Relaxed point defects in GaInSb2 (I-42d)

Each is one defect in a periodic cell, named by the atoms that it adds and removes. Nearby atoms may have rearranged, and its site needn't be the most stable one. Unless it was free, the lattice is the bulk crystal's, which may come from another functional.

One Sb vacancy (Ga12In12Sb23, charge +3), relaxed in r2SCAN:
47
Lattice="3.176 -9.5281 -6.3123 3.176 9.5281 -6.3123 9.5281 -3.176 6.3123" pbc="T T T"
Ga 6.372 -3.193 -9.518
In 9.869 -0.26 -9.162
Ga 6.076 3.504 -9.146
Sb 4.732 -4.6 -7.927
Sb 7.881 -1.724 -7.879
Sb 4.715 1.699 -7.859
In 6.696 -6.073 -6.606
Ga 3.211 -3.129 -6.324
Ga 9.539 -3.145 -6.327
In 6.36 0.04 -6.281
In 12.685 -0.033 -6.272
Ga 9.51 3.151 -6.265
In 6.314 6.323 -6.26
Sb 14.402 -4.771 -4.701
Sb 8.128 -4.705 -4.663
Sb 4.62 -1.559 -4.74
Sb 10.937 -1.564 -4.718
Sb 8.081 1.582 -4.704
Sb 4.605 4.718 -4.727
Ga 9.59 -6.357 -3.18
In 12.658 -3.151 -3.181
In 6.331 -3.118 -3.167
Ga 3.145 0.026 -3.22
In 12.689 3.132 -3.191
In 6.358 3.169 -3.153
Ga 9.512 6.296 -3.186
Ga 9.516 0.007 -3.132
Sb 11.06 -11.219 -1.644
Sb 11.131 -4.908 -1.581
Sb 1.646 -1.508 -1.642
Sb 7.948 -1.457 -1.576
Sb 4.778 1.368 -1.597
Sb 11.108 1.451 -1.579
Sb 7.92 4.911 -1.575
Sb 7.996 -7.723 -1.538
Sb 4.824 -4.865 -1.533
Ga 12.398 5.996 -0.359
In 9.519 -3.201 -0.024
Ga 6.407 -0.002 -0.011
Ga 12.656 0.009 0
In 9.51 3.172 -0.025
Sb 11.29 -7.947 1.507
Sb 4.945 -1.62 1.513
Sb 11.226 -1.599 1.545
Sb 7.811 -4.778 1.566
Sb 7.808 1.586 1.571
In 9.543 -0.014 3.113

One Sb vacancy (Ga12In12Sb23, charge -3), loosely relaxed in r2SCAN:
47
Lattice="3.176 -9.5281 -6.3123 3.176 9.5281 -6.3123 9.5281 -3.176 6.3123" pbc="T T T"
Ga 6.725 2.534 -9.689
Ga 6.319 -3.197 -9.406
Sb 7.997 -1.559 -8.083
Sb 4.754 1.747 -7.897
Sb 4.84 -4.771 -7.762
Ga 9.484 -3.106 -6.386
In 6.321 -0.045 -6.358
Ga 3.189 -3.292 -6.282
Ga 3.531 -8.959 -5.902
In 6.069 -6.869 -5.945
Sb 8.012 -4.818 -4.896
Sb 14.544 -4.69 -4.754
Sb 8.088 1.58 -4.777
Sb 4.623 4.803 -4.755
Sb 4.629 -1.64 -4.727
Sb 10.991 -1.609 -4.745
In 5.931 -8.866 -3.551
Ga 9.498 -6.306 -3.207
In 6.376 -3.275 -3.173
Ga 9.534 -0.004 -3.177
In 6.344 3.171 -3.193
In 12.743 -3.236 -3.13
Ga 3.198 -0.056 -3.121
Sb 7.88 -7.78 -1.657
Sb 4.701 -5 -1.656
Sb 11.131 -4.965 -1.559
Sb 7.952 -1.493 -1.594
Sb 4.748 1.481 -1.575
Sb 11.113 1.47 -1.577
Sb 7.927 4.935 -1.607
Sb 11.129 -11.318 -1.532
Sb 1.506 -1.331 -1.493
In 9.53 -9.514 -0.064
In 3.193 -3.135 -0.093
Ga 6.37 -6.292 -0.036
In 9.561 -3.192 0.018
Ga 6.325 -0.025 -0.04
Ga 12.688 -0.007 0.017
In 9.563 3.252 0.036
Sb 11.4 -8.154 1.625
Sb 7.798 -4.758 1.607
Sb 11.257 -1.587 1.627
Sb 4.733 -1.422 1.594
Sb 7.796 1.597 1.556
Ga 6.297 -3.07 3.131
In 9.647 -6.372 3.175
In 9.485 0.011 3.214

One Sb vacancy (Ga12In12Sb23, charge +1), relaxed in r2SCAN:
47
Lattice="3.176 -9.5281 -6.3123 3.176 9.5281 -6.3123 9.5281 -3.176 6.3123" pbc="T T T"
Ga 6.408 -3.276 -9.325
Ga 6.107 3.511 -9.188
Sb 8.016 -1.516 -8.114
Sb 4.748 1.721 -7.856
Sb 4.882 -4.822 -7.656
Ga 9.489 -3.092 -6.452
In 12.626 -0.039 -6.367
Ga 3.267 -3.191 -6.325
In 6.416 -0.017 -6.34
Ga 9.548 3.135 -6.31
In 6.372 6.363 -6.233
In 6.231 -6.802 -5.835
Sb 8.07 -4.784 -4.829
Sb 10.935 -1.596 -4.755
Sb 4.67 -1.579 -4.741
Sb 8.075 1.593 -4.715
Sb 4.625 4.744 -4.707
Sb 14.427 -4.861 -4.635
In 6.233 -9.047 -3.609
Ga 9.56 -6.277 -3.176
In 6.431 -3.168 -3.212
In 12.704 -3.138 -3.196
Ga 9.535 0.008 -3.165
Ga 3.262 0.054 -3.173
In 12.674 3.158 -3.196
In 6.331 3.153 -3.119
Sb 7.926 -7.766 -1.66
Sb 1.678 -1.511 -1.656
Sb 11.101 -11.242 -1.625
Sb 11.207 -4.917 -1.588
Sb 8.006 -1.482 -1.586
Sb 11.107 1.46 -1.576
Sb 7.935 4.917 -1.595
Sb 4.836 -4.844 -1.545
Sb 4.763 1.446 -1.481
Ga 12.436 5.953 -0.292
In 9.601 -3.203 -0.012
Ga 6.409 -0.054 -0.037
Ga 12.675 0.025 0.016
In 9.484 3.163 0.006
Sb 11.247 -7.959 1.476
Sb 7.792 -4.736 1.54
Sb 11.271 -1.585 1.596
Sb 4.876 -1.489 1.592
Sb 7.796 1.568 1.611
Ga 6.311 -3.166 3.125
In 9.601 0.048 3.19

One Sb vacancy (Ga12In12Sb23, charge -1), relaxed in r2SCAN:
47
Lattice="3.176 -9.5281 -6.3123 3.176 9.5281 -6.3123 9.5281 -3.176 6.3123" pbc="T T T"
Ga 6.703 0.06 -12.167
Ga 6.332 -3.258 -9.347
Ga 6.087 3.448 -9.262
Sb 8.021 -1.523 -8.186
Sb 4.717 1.674 -7.888
Sb 4.863 -4.83 -7.688
Ga 9.528 -3.037 -6.476
In 6.434 -0.045 -6.38
Ga 3.259 -3.208 -6.325
In 6.37 -6.661 -5.908
Sb 8.155 -4.7 -4.837
Sb 4.666 -1.579 -4.753
Sb 10.987 -1.563 -4.784
Sb 14.451 -4.882 -4.712
Sb 8.084 1.586 -4.738
Sb 4.612 4.76 -4.727
In 5.871 -8.966 -4.033
Ga 9.501 -6.344 -3.172
In 6.417 -3.185 -3.219
In 12.701 -3.239 -3.247
Ga 9.534 -0.015 -3.172
In 6.351 3.181 -3.159
Ga 3.223 -0.018 -3.13
In 12.683 3.225 -3.116
Sb 7.764 -7.887 -1.828
Sb 11.16 -4.955 -1.593
Sb 4.812 -4.901 -1.589
Sb 7.982 -1.493 -1.573
Sb 11.096 1.446 -1.573
Sb 7.953 4.906 -1.578
Sb 1.596 -1.427 -1.548
Sb 4.791 1.447 -1.535
Sb 11.256 -11.365 -1.399
In 9.47 -9.537 -0.18
Ga 6.41 -6.434 -0.048
In 3.187 -3.163 0.002
In 9.593 -3.22 0.001
Ga 6.346 -0.089 -0.006
Ga 12.669 0 0.02
In 9.483 3.13 0.056
Sb 11.186 -7.919 1.476
Sb 7.772 -4.745 1.546
Sb 11.263 -1.604 1.62
Sb 4.798 -1.503 1.633
Sb 7.77 1.518 1.625
Ga 6.388 -3.121 3.22
In 9.524 -0.038 3.259

One Sb vacancy (Ga12In12Sb23, charge -2, atomic moments summing to 0.5 μB), relaxed in r2SCAN:
47
Lattice="3.176 -9.5281 -6.3123 3.176 9.5281 -6.3123 9.5281 -3.176 6.3123" pbc="T T T"
Ga 6.438 -0.097 -12.479
Ga 6.405 -3.204 -9.33
Ga 6.408 3.136 -9.333
Sb 8.107 -1.498 -8.206
Sb 4.879 -4.754 -7.758
Sb 4.747 1.698 -7.832
Ga 9.492 -3.035 -6.46
In 6.437 -0.098 -6.389
Ga 3.256 -3.245 -6.28
Ga 3.162 3.154 -6.25
In 6.48 -6.5 -6.087
Sb 8.219 -4.703 -4.765
Sb 11.009 -1.576 -4.786
Sb 8.118 1.561 -4.768
Sb 14.429 -4.903 -4.698
Sb 4.685 -1.611 -4.72
Sb 4.636 4.75 -4.697
In 4.669 -8.026 -4.587
In 12.731 -3.196 -3.194
Ga 9.543 -0.035 -3.166
In 6.393 3.141 -3.157
In 12.775 3.103 -3.154
Ga 9.523 -6.381 -3.086
In 6.408 -3.228 -3.15
Ga 3.234 -0.039 -3.101
Sb 7.753 -7.954 -1.859
Sb 11.197 -4.954 -1.563
Sb 11.123 1.418 -1.561
Sb 7.961 4.9 -1.568
Sb 11.147 -11.337 -1.471
Sb 4.804 -4.887 -1.485
Sb 1.636 -1.526 -1.548
Sb 7.992 -1.501 -1.539
Sb 4.861 1.395 -1.529
In 9.479 -9.449 -0.131
Ga 6.478 -6.431 -0.062
In 9.596 -3.24 0.034
In 9.488 3.116 0.036
In 3.279 -3.122 0.144
Ga 6.354 -0.131 0.096
Sb 11.319 -8.049 1.555
Sb 7.837 -4.816 1.599
Sb 11.273 -1.62 1.655
Sb 7.804 1.526 1.651
Sb 4.807 -1.446 1.819
Ga 6.377 -3.164 3.152
In 9.545 -0.04 3.277

One Sb vacancy (Ga12In12Sb23, charge -4, atomic moments summing to 0.5 μB), relaxed in r2SCAN:
47
Lattice="3.176 -9.5281 -6.3123 3.176 9.5281 -6.3123 9.5281 -3.176 6.3123" pbc="T T T"
Ga 6.294 -3.176 -9.434
Sb 7.991 -1.635 -8.028
Sb 4.821 1.792 -7.965
Sb 4.829 -4.715 -7.787
In 6.328 -0.023 -6.382
Ga 9.478 -3.147 -6.348
Ga 3.196 3.129 -6.313
In 5.899 -6.809 -5.865
Ga 3.641 -8.967 -5.807
Sb 8.001 -4.848 -4.88
Sb 14.54 -4.67 -4.778
Sb 10.995 -1.587 -4.756
Sb 8.07 1.595 -4.766
Sb 4.637 -1.612 -4.735
Sb 4.619 4.794 -4.748
In 5.88 -9.066 -3.619
Ga 3.619 -6.917 -3.585
Ga 9.467 -6.329 -3.183
In 6.381 -3.262 -3.175
Ga 9.542 0.013 -3.181
In 12.758 -3.193 -3.145
Ga 3.206 -0.05 -3.096
In 6.309 3.155 -3.146
Sb 7.824 -7.841 -1.694
Sb 4.702 -5.009 -1.689
Sb 11.115 -4.919 -1.589
Sb 7.95 -1.467 -1.596
Sb 11.133 1.464 -1.569
Sb 7.937 4.918 -1.594
Sb 11.183 -11.332 -1.464
Sb 1.52 -1.337 -1.467
Sb 4.688 1.509 -1.492
In 9.533 -9.482 -0.085
Ga 6.362 -6.313 -0.062
In 3.218 -3.164 -0.09
Ga 12.699 -6.409 -0.005
In 9.552 -3.179 0.022
Ga 6.314 -0.022 -0.024
In 9.564 3.231 0.051
Sb 11.355 -8.064 1.595
Sb 7.799 -4.778 1.595
Sb 11.26 -1.588 1.635
Sb 4.799 -1.501 1.608
Sb 7.792 1.586 1.578
In 9.645 -6.349 3.173
Ga 6.357 -3.09 3.161
In 9.489 0.007 3.24

One Ga vacancy (Ga11In12Sb24, charge -3), relaxed in r2SCAN:
47
Lattice="3.176 -9.5281 -6.3123 3.176 9.5281 -6.3123 9.5281 -3.176 6.3123" pbc="T T T"
Ga 6.243 -3.155 -9.528
Sb 7.945 -1.749 -7.951
Sb 4.773 -4.679 -7.884
Sb 4.768 1.736 -7.929
In 6.373 -0.006 -6.361
Ga 3.184 -3.221 -6.32
Ga 9.545 -3.164 -6.343
In 6.276 -6.435 -6.201
Sb 4.401 -8.119 -4.928
Sb 14.644 -4.618 -4.901
Sb 8.093 -4.772 -4.753
Sb 4.641 -1.591 -4.758
Sb 11.019 -1.59 -4.741
Sb 8.086 1.593 -4.729
Sb 4.618 4.781 -4.742
In 6.261 -9.434 -3.266
Ga 3.277 -6.414 -3.241
In 12.796 -3.274 -3.243
In 6.36 -3.189 -3.159
Ga 9.566 -0.002 -3.158
Ga 9.527 -6.365 -3.149
Ga 3.126 -0.121 -3.109
In 6.341 3.194 -3.139
Sb 7.912 -7.813 -1.583
Sb 4.754 -4.914 -1.571
Sb 11.133 -4.898 -1.576
Sb 7.95 -1.442 -1.564
Sb 4.725 1.446 -1.584
Sb 11.129 1.483 -1.565
Sb 7.987 4.908 -1.575
Sb 11.249 -11.446 -1.388
Sb 1.44 -1.253 -1.398
In 9.594 -9.574 -0.106
In 3.107 -3.115 -0.114
Ga 6.38 -6.321 0.012
In 9.539 -3.185 0.042
Ga 6.313 0.004 0.001
Ga 12.699 -0.021 0
In 9.605 3.238 0.116
Sb 11.244 -7.958 1.593
Sb 4.847 -1.595 1.564
Sb 11.259 -1.587 1.636
Sb 7.804 1.577 1.581
Sb 7.794 -4.75 1.653
In 9.646 -6.274 3.238
Ga 6.39 -3.038 3.206
In 9.417 -0.082 3.254

One In vacancy (Ga12In11Sb24, charge -3), relaxed in r2SCAN:
47
Lattice="3.176 -9.5281 -6.3123 3.176 9.5281 -6.3123 9.5281 -3.176 6.3123" pbc="T T T"
Ga 6.361 -0.007 -12.594
Ga 6.485 -3.121 -9.385
In 9.429 -0.099 -9.352
Ga 6.241 3.123 -9.39
Sb 4.775 -4.596 -7.882
Sb 7.721 -1.549 -7.617
Sb 4.987 1.56 -7.644
Ga 9.479 -3.129 -6.406
Ga 3.24 3.131 -6.417
In 6.356 -6.363 -6.304
In 12.681 0.008 -6.281
Ga 9.448 3.112 -6.26
In 6.352 6.318 -6.307
Ga 3.247 -3.105 -6.237
Sb 4.823 -1.367 -4.977
Sb 7.878 1.348 -5.017
Sb 4.617 -7.934 -4.68
Sb 14.447 -4.763 -4.666
Sb 8.084 -4.735 -4.735
Sb 10.962 -1.621 -4.709
Sb 4.606 4.736 -4.72
In 6.246 -3.103 -3.259
Ga 3.244 -0.1 -3.252
Ga 9.453 0.092 -3.274
In 6.449 3.075 -3.297
Ga 9.522 -6.344 -3.154
In 12.698 3.173 -3.15
Ga 9.524 6.338 -3.164
In 12.798 -3.057 -3.055
Sb 11.113 -11.257 -1.562
Sb 7.913 -7.798 -1.577
Sb 4.774 -4.91 -1.608
Sb 11.154 -4.902 -1.583
Sb 1.602 -1.437 -1.58
Sb 7.935 -1.448 -1.633
Sb 11.088 1.429 -1.594
Sb 4.758 1.451 -1.625
Sb 7.919 4.869 -1.607
In 9.534 -3.164 -0.026
Ga 6.339 -0.01 -0.04
In 9.561 3.201 0.002
Sb 11.275 -7.928 1.581
Sb 7.791 -4.772 1.555
Sb 4.88 -1.571 1.598
Sb 11.287 -1.583 1.563
Sb 7.795 1.587 1.569
In 9.552 0.001 3.155

One interstitial Sb atom (Ga12In12Sb25, charge +1), relaxed in r2SCAN:
49
Lattice="3.176 -9.5281 -6.3123 3.176 9.5281 -6.3123 9.5281 -3.176 6.3123" pbc="T T T"
Ga 6.57 -3.155 -9.398
Sb 4.807 -4.572 -7.957
Sb 4.967 1.528 -7.966
Sb 8.056 -1.7 -7.786
Ga 3.402 2.95 -6.43
In 6.365 -6.289 -6.339
Ga 3.236 -3.179 -6.35
In 6.36 6.277 -6.322
Ga 9.559 -3.11 -6.194
In 6.463 -0.047 -6.228
Ga 9.466 3.176 -6.23
Sb 4.646 4.689 -4.78
Sb 4.734 -7.926 -4.739
Sb 8.05 -4.715 -4.702
Sb 14.758 -4.667 -4.722
Sb 4.621 -1.565 -4.744
Sb 11.054 -1.58 -4.638
Sb 8.105 1.597 -4.625
Sb 10.479 -8.085 -4.501
Ga 3.262 -6.386 -3.178
In 12.755 -3.303 -3.184
Ga 3.194 0.051 -3.214
In 6.415 -9.534 -3.132
In 6.337 -3.119 -3.14
Ga 9.568 0.014 -3.084
In 6.32 3.152 -3.145
Ga 9.294 -6.298 -2.982
Sb 11.547 1.304 -1.812
Sb 7.787 5.107 -1.709
Sb 11.192 -11.193 -1.596
Sb 11.112 -4.951 -1.58
Sb 4.8 -4.918 -1.576
Sb 1.703 -1.425 -1.596
Sb 4.732 1.458 -1.571
Sb 7.941 -1.416 -1.536
Sb 7.861 -7.823 -1.412
Ga 0.156 0.099 -0.11
In 9.579 -9.539 0.039
In 9.553 -3.176 -0.032
Ga 6.191 -0.107 -0.024
In 8.493 3.229 0.088
Sb 10.933 2.263 0.729
Sb 11.376 -7.965 1.543
Sb 11.267 -1.568 1.515
Sb 7.834 -4.765 1.564
Sb 4.871 -1.694 1.605
In 9.725 -6.241 3.019
In 9.529 0.118 3.035
Ga 6.484 -3.152 3.151

One interstitial Sb atom (Ga12In12Sb25, charge +3), relaxed in r2SCAN:
49
Lattice="3.176 -9.5281 -6.3123 3.176 9.5281 -6.3123 9.5281 -3.176 6.3123" pbc="T T T"
Ga 6.469 -3.166 -9.45
Sb 4.833 -4.597 -7.939
Sb 8.02 -1.723 -7.874
Sb 4.768 1.712 -7.854
In 6.451 -6.285 -6.394
Ga 3.289 -3.215 -6.32
Ga 9.615 -3.169 -6.334
In 6.431 -0.027 -6.322
Ga 9.578 3.193 -6.23
Sb 4.755 -7.95 -4.77
Sb 8.162 -4.737 -4.766
Sb 4.7 -1.607 -4.752
Sb 14.505 -4.766 -4.731
Sb 14.408 -1.615 -4.69
Sb 11.047 -1.542 -4.742
Sb 8.111 1.584 -4.724
Sb 4.667 4.761 -4.74
Ga 9.577 -6.366 -3.255
In 6.424 -9.597 -3.154
In 6.453 -3.161 -3.194
Ga 3.295 0.003 -3.205
In 6.373 3.162 -3.151
Ga 9.578 0.036 -3.142
In 12.722 3.14 -3.145
Ga 9.563 6.326 -3.128
Ga 3.369 -6.238 -3
In 12.531 -3.349 -2.977
Sb 7.865 -7.664 -1.696
Sb 1.779 -1.562 -1.689
Sb 11.215 -11.267 -1.59
Sb 8.009 -1.449 -1.601
Sb 4.821 1.421 -1.567
Sb 11.13 1.483 -1.553
Sb 7.959 4.903 -1.596
Sb 4.923 -4.803 -1.468
Sb 11.008 -5.064 -1.438
In 9.446 -9.368 -0.2
Ga 0.223 -0.156 -0.148
In 9.536 -3.146 0.033
Ga 6.439 -0.001 -0.03
Ga 12.684 0.053 0.013
In 9.523 3.213 -0.012
In 3.262 -3.165 0.085
Sb 11.326 -7.962 1.582
Sb 7.863 -4.75 1.629
Sb 5.028 -1.569 1.591
Sb 11.329 -1.622 1.571
Sb 7.87 1.563 1.575
In 9.637 0.013 3.123

One interstitial Sb atom (Ga12In12Sb25, charge -1), relaxed in r2SCAN:
49
Lattice="3.176 -9.5281 -6.3123 3.176 9.5281 -6.3123 9.5281 -3.176 6.3123" pbc="T T T"
Ga 6.383 -3.213 -9.551
Sb 4.737 -4.71 -8.021
Sb 4.898 1.7 -8.025
Sb 7.948 -1.758 -7.93
In 6.41 -6.404 -6.478
In 6.379 -0.031 -6.35
Ga 3.595 3.243 -6.356
Ga 9.533 -3.189 -6.349
In 12.603 0.035 -6.252
Ga 9.424 3.148 -6.33
Sb 4.476 -1.561 -4.927
Sb 4.685 -7.904 -4.812
Sb 7.922 -4.664 -4.831
Sb 4.891 5.001 -4.827
Sb 10.816 -7.698 -4.661
Sb 14.459 -4.742 -4.732
Sb 10.901 -1.585 -4.711
Sb 8.043 1.55 -4.719
Sb 2.696 2.323 -4.078
Ga 3.215 -6.322 -3.287
In 6.131 -3.118 -3.346
In 6.338 -9.519 -3.183
Ga 9.292 -6.172 -3.197
In 12.68 -3.162 -3.177
Ga 3.218 -0.038 -3.212
In 6.333 3.187 -3.18
Ga 9.466 6.319 -3.164
Ga 9.453 -0.059 -3.097
In 12.61 3.064 -3.103
Sb 7.765 -1.557 -1.692
Sb 1.54 -1.412 -1.679
Sb 7.877 -7.764 -1.58
Sb 4.738 -4.878 -1.639
Sb 11.059 -4.919 -1.641
Sb 4.886 1.333 -1.58
Sb 7.947 4.847 -1.554
Sb 10.945 -11.328 -1.438
Sb 11.129 1.283 -1.444
Ga 12.675 -6.425 -0.161
In 9.302 -3.397 -0.083
In 3.336 -2.939 -0.12
Ga 0.028 0.013 -0.01
Ga 6.518 0.051 0.044
In 9.579 3.147 0.039
Sb 9.845 -0.898 0.844
Sb 11.232 -7.905 1.532
Sb 7.684 -4.878 1.621
Sb 5.006 -1.48 1.589
In 9.072 0.087 3.326

One interstitial Sb atom (Ga12In12Sb25, charge -3), loosely relaxed in r2SCAN:
49
Lattice="3.176 -9.5281 -6.3123 3.176 9.5281 -6.3123 9.5281 -3.176 6.3123" pbc="T T T"
Ga 6.394 -3.353 -9.836
Ga 6.297 3.175 -9.504
Sb 7.798 -1.779 -8.094
Sb 4.799 -4.526 -7.902
Sb 4.55 1.913 -7.881
In 6.077 -0.08 -6.651
Ga 9.391 -3.148 -6.512
In 6.419 -6.317 -6.415
Ga 9.489 3.158 -6.352
Ga 15.829 -3.132 -6.251
In 6.329 6.192 -6.132
Ga 3.677 3.1 -5.706
Sb 8.015 1.312 -5.082
Sb 10.892 -1.624 -4.997
Sb 4.669 -7.854 -4.789
Sb 8.113 -4.744 -4.788
Sb 4.579 -1.588 -4.736
Sb 14.616 -4.176 -4.152
Sb 5.323 4.454 -4.145
Ga 9.426 -0.182 -3.496
In 6.324 -9.507 -3.181
Ga 9.529 -6.371 -3.203
In 6.324 -3.222 -3.206
In 12.4 -2.951 -3.106
In 12.39 3.079 -3.068
Ga 9.517 6.359 -3.121
Ga 3.086 -0.171 -3.009
In 7.144 2.743 -2.851
Sb 10.165 1.738 -1.937
Sb 7.931 -1.469 -1.677
Sb 11.186 -11.22 -1.644
Sb 7.939 -7.782 -1.609
Sb 4.717 -4.913 -1.6
Sb 11.077 -4.925 -1.556
Sb 4.838 1.399 -1.624
Sb 1.462 -1.647 -1.414
Sb 8.07 4.947 -1.355
In 9.575 -9.517 -0.067
Ga 12.668 -6.397 0.037
In 9.531 -3.116 -0.016
Ga 6.375 -0.024 -0.017
Sb 12.068 2.243 0.279
In 9.659 3.67 0.646
Sb 7.761 -4.699 1.525
Sb 7.847 1.626 1.546
Sb 11.139 -7.9 1.641
Sb 4.919 -1.584 1.604
Sb 11.334 -1.656 1.68
In 9.622 0.078 3.126

One interstitial Sb atom (Ga12In12Sb25, charge +2, atomic moments summing to 0.5 μB), relaxed in r2SCAN:
49
Lattice="3.176 -9.5281 -6.3123 3.176 9.5281 -6.3123 9.5281 -3.176 6.3123" pbc="T T T"
Ga 6.427 -3.152 -9.474
Sb 4.87 -4.629 -7.919
Sb 8.002 -1.712 -7.923
Sb 4.774 1.716 -7.895
In 6.494 -6.337 -6.366
Ga 3.305 -3.234 -6.333
Ga 9.526 -3.164 -6.341
In 6.424 -0.019 -6.346
Sb 4.831 -7.962 -4.751
Sb 8.151 -4.753 -4.751
Sb 4.713 -1.615 -4.761
Sb 14.485 -4.728 -4.74
Sb 14.321 -1.578 -4.74
Sb 10.894 -1.547 -4.737
Sb 8.089 1.616 -4.745
Sb 4.645 4.778 -4.75
In 6.474 -9.603 -3.169
Ga 9.585 -6.368 -3.235
In 6.451 -3.166 -3.171
Ga 3.306 -0.011 -3.205
In 6.374 3.196 -3.171
Ga 3.453 -6.317 -3.05
Ga 9.499 0.051 -3.145
In 12.772 3.105 -3.135
Ga 9.592 6.307 -3.102
In 12.486 -3.29 -3.035
Sb 7.874 -7.67 -1.68
Sb 1.774 -1.543 -1.668
Sb 11.217 -11.245 -1.567
Sb 8.005 -1.456 -1.567
Sb 4.855 1.42 -1.594
Sb 11.114 1.47 -1.572
Sb 7.94 4.92 -1.574
Sb 11.046 -5.051 -1.451
Sb 4.908 -4.807 -1.465
In 9.374 -9.38 -0.126
Ga 0.252 -0.09 -0.103
In 9.554 -3.165 0.045
Ga 6.436 -0.006 -0.014
Ga 12.696 0.043 -0.015
In 9.539 3.223 -0.015
Ga 6.41 -6.313 0.081
In 3.266 -3.156 0.087
Sb 11.377 -7.993 1.591
Sb 5.06 -1.597 1.609
Sb 11.344 -1.618 1.573
Sb 7.876 1.571 1.575
Sb 7.894 -4.778 1.655
In 9.642 0.017 3.129

One interstitial Sb atom (Ga12In12Sb25, charge -2, atomic moments summing to 0.5 μB), loosely relaxed in r2SCAN:
49
Lattice="3.176 -9.5281 -6.3123 3.176 9.5281 -6.3123 9.5281 -3.176 6.3123" pbc="T T T"
Ga 6.31 -3.498 -9.779
In 9.457 -0.024 -9.45
Sb 7.788 -1.823 -8.023
Sb 4.707 -4.577 -7.893
Sb 4.689 1.823 -7.873
In 6.237 -0.058 -6.501
Ga 9.383 -3.102 -6.393
In 6.334 -6.304 -6.344
In 6.175 6.117 -6.086
Ga 3.807 2.891 -5.664
Sb 8.019 1.546 -4.983
Sb 10.97 -1.623 -4.868
Sb 4.624 -7.894 -4.746
Sb 8.054 -4.729 -4.747
Sb 4.571 -1.552 -4.733
Sb 14.53 -4.467 -4.456
Sb 5.277 4.365 -4.015
Ga 9.406 -0.103 -3.456
Ga 9.521 -6.359 -3.214
Ga 3.154 -6.328 -3.169
In 6.286 -3.167 -3.168
In 12.556 3.247 -3.181
In 12.578 -3.042 -3.081
Ga 3.071 -0.109 -3.052
In 7.306 2.511 -2.425
Sb 10.397 1.866 -1.992
Sb 11.145 -11.222 -1.652
Sb 7.87 -1.369 -1.666
Sb 7.919 -7.782 -1.625
Sb 4.695 -4.864 -1.565
Sb 11.053 -4.886 -1.576
Sb 4.717 1.461 -1.599
Sb 7.977 5.076 -1.473
Sb 1.545 -1.572 -1.447
In 9.547 -9.511 -0.072
Ga 6.357 -6.295 -0.067
In 9.515 -3.03 -0.088
Ga 12.683 -12.648 -0.01
Ga 12.645 -6.328 0.019
Ga 6.248 0.005 -0.007
Sb 12.301 2.017 0.163
In 9.57 3.562 0.293
Sb 7.782 -4.626 1.477
Sb 7.804 1.638 1.499
Sb 11.174 -7.912 1.606
Sb 4.821 -1.597 1.568
Sb 11.299 -1.644 1.65
Ga 6.32 -3.115 3.113
In 9.551 0.06 3.086

One interstitial In atom (Ga12In13Sb24, charge +3), relaxed in r2SCAN:
49
Lattice="3.176 -9.5281 -6.3123 3.176 9.5281 -6.3123 9.5281 -3.176 6.3123" pbc="T T T"
Ga 6.366 -3.144 -9.493
In 9.525 -0.015 -9.473
Ga 6.352 3.154 -9.454
Sb 4.803 -4.56 -7.891
Sb 7.897 -1.69 -7.896
Sb 4.712 1.724 -7.929
In 6.299 -6.353 -6.289
Ga 3.207 -3.167 -6.299
Ga 9.491 -3.116 -6.342
In 6.314 0.036 -6.339
In 12.667 0.024 -6.293
Ga 3.213 3.173 -6.303
Ga 9.495 3.175 -6.323
Sb 8.188 -4.86 -4.8
Sb 8.033 1.611 -4.771
Sb 4.618 -7.95 -4.705
Sb 14.45 -4.743 -4.746
Sb 4.72 -1.65 -4.723
Sb 10.958 -1.595 -4.744
Sb 4.607 4.789 -4.732
Ga 9.486 0.018 -3.257
In 6.353 -3.422 -3.25
In 12.696 -3.175 -3.208
In 6.339 3.2 -3.186
Ga 9.496 -6.311 -3.016
Ga 3.353 -0.183 -3.019
Sb 7.839 -1.473 -1.664
Sb 11.119 1.57 -1.703
Sb 7.907 -7.811 -1.564
Sb 11.176 -4.886 -1.566
Sb 4.752 1.51 -1.578
Sb 7.865 4.982 -1.622
Sb 11.053 -11.253 -1.547
Sb 4.723 -4.923 -1.549
Sb 1.569 -1.419 -1.519
In 9.51 3.344 -0.073
Ga 12.674 -12.642 0.016
In 3.172 -3.155 0.01
Ga 6.26 0.019 -0.019
In 9.522 -3.289 0.057
In 9.623 -0.072 0.101
Sb 11.311 -7.978 1.539
Sb 7.733 -4.798 1.616
Sb 4.906 -1.591 1.592
Sb 7.82 1.614 1.554
Sb 11.387 -1.72 1.702
In 9.713 -6.245 3.014
Ga 6.341 -3.159 3.16
In 9.614 -0.07 3.323

One interstitial In atom (Ga12In13Sb24, charge +1), relaxed in r2SCAN:
49
Lattice="3.176 -9.5281 -6.3123 3.176 9.5281 -6.3123 9.5281 -3.176 6.3123" pbc="T T T"
Ga 6.475 -3.104 -9.386
Sb 4.871 1.685 -7.974
Sb 4.767 -4.628 -7.858
Sb 8.004 -1.631 -7.821
Ga 3.286 3.098 -6.425
In 6.406 -6.344 -6.318
Ga 3.182 -3.151 -6.31
Ga 9.536 -3.114 -6.283
In 6.371 0.032 -6.271
In 12.676 0.03 -6.275
Sb 4.666 -7.938 -4.771
Sb 14.452 -4.76 -4.752
Sb 4.703 4.773 -4.768
Sb 8.103 -4.734 -4.739
Sb 4.636 -1.577 -4.733
Sb 10.995 -1.579 -4.687
Sb 8.135 1.607 -4.74
In 6.39 -9.501 -3.178
Ga 3.243 -6.34 -3.215
Ga 9.545 -6.319 -3.17
In 6.369 -3.161 -3.166
In 12.727 -3.191 -3.156
Ga 3.198 -0.009 -3.157
Ga 9.522 -0.011 -3.159
In 6.355 3.128 -3.199
Sb 7.796 5.036 -1.717
Sb 7.969 -7.784 -1.597
Sb 4.794 -4.904 -1.601
Sb 11.131 -4.892 -1.574
Sb 1.597 -1.447 -1.605
Sb 7.942 -1.434 -1.578
Sb 4.78 1.453 -1.593
Sb 11.131 1.467 -1.631
Sb 10.984 -11.375 -1.467
In 9.403 3.361 -0.207
In 3.229 -3.145 -0.055
Ga 6.382 -6.341 -0.036
In 9.539 -3.158 -0.018
Ga 0.044 -0.021 -0.007
Ga 6.378 0.033 -0.024
Sb 4.927 -1.545 1.54
Sb 11.29 -7.939 1.562
Sb 7.814 -4.758 1.555
Sb 11.261 -1.597 1.599
Sb 7.808 1.636 1.562
In 11.087 1.593 1.553
In 9.558 -6.342 3.108
Ga 6.339 -3.171 3.069
In 9.371 -0.134 3.321
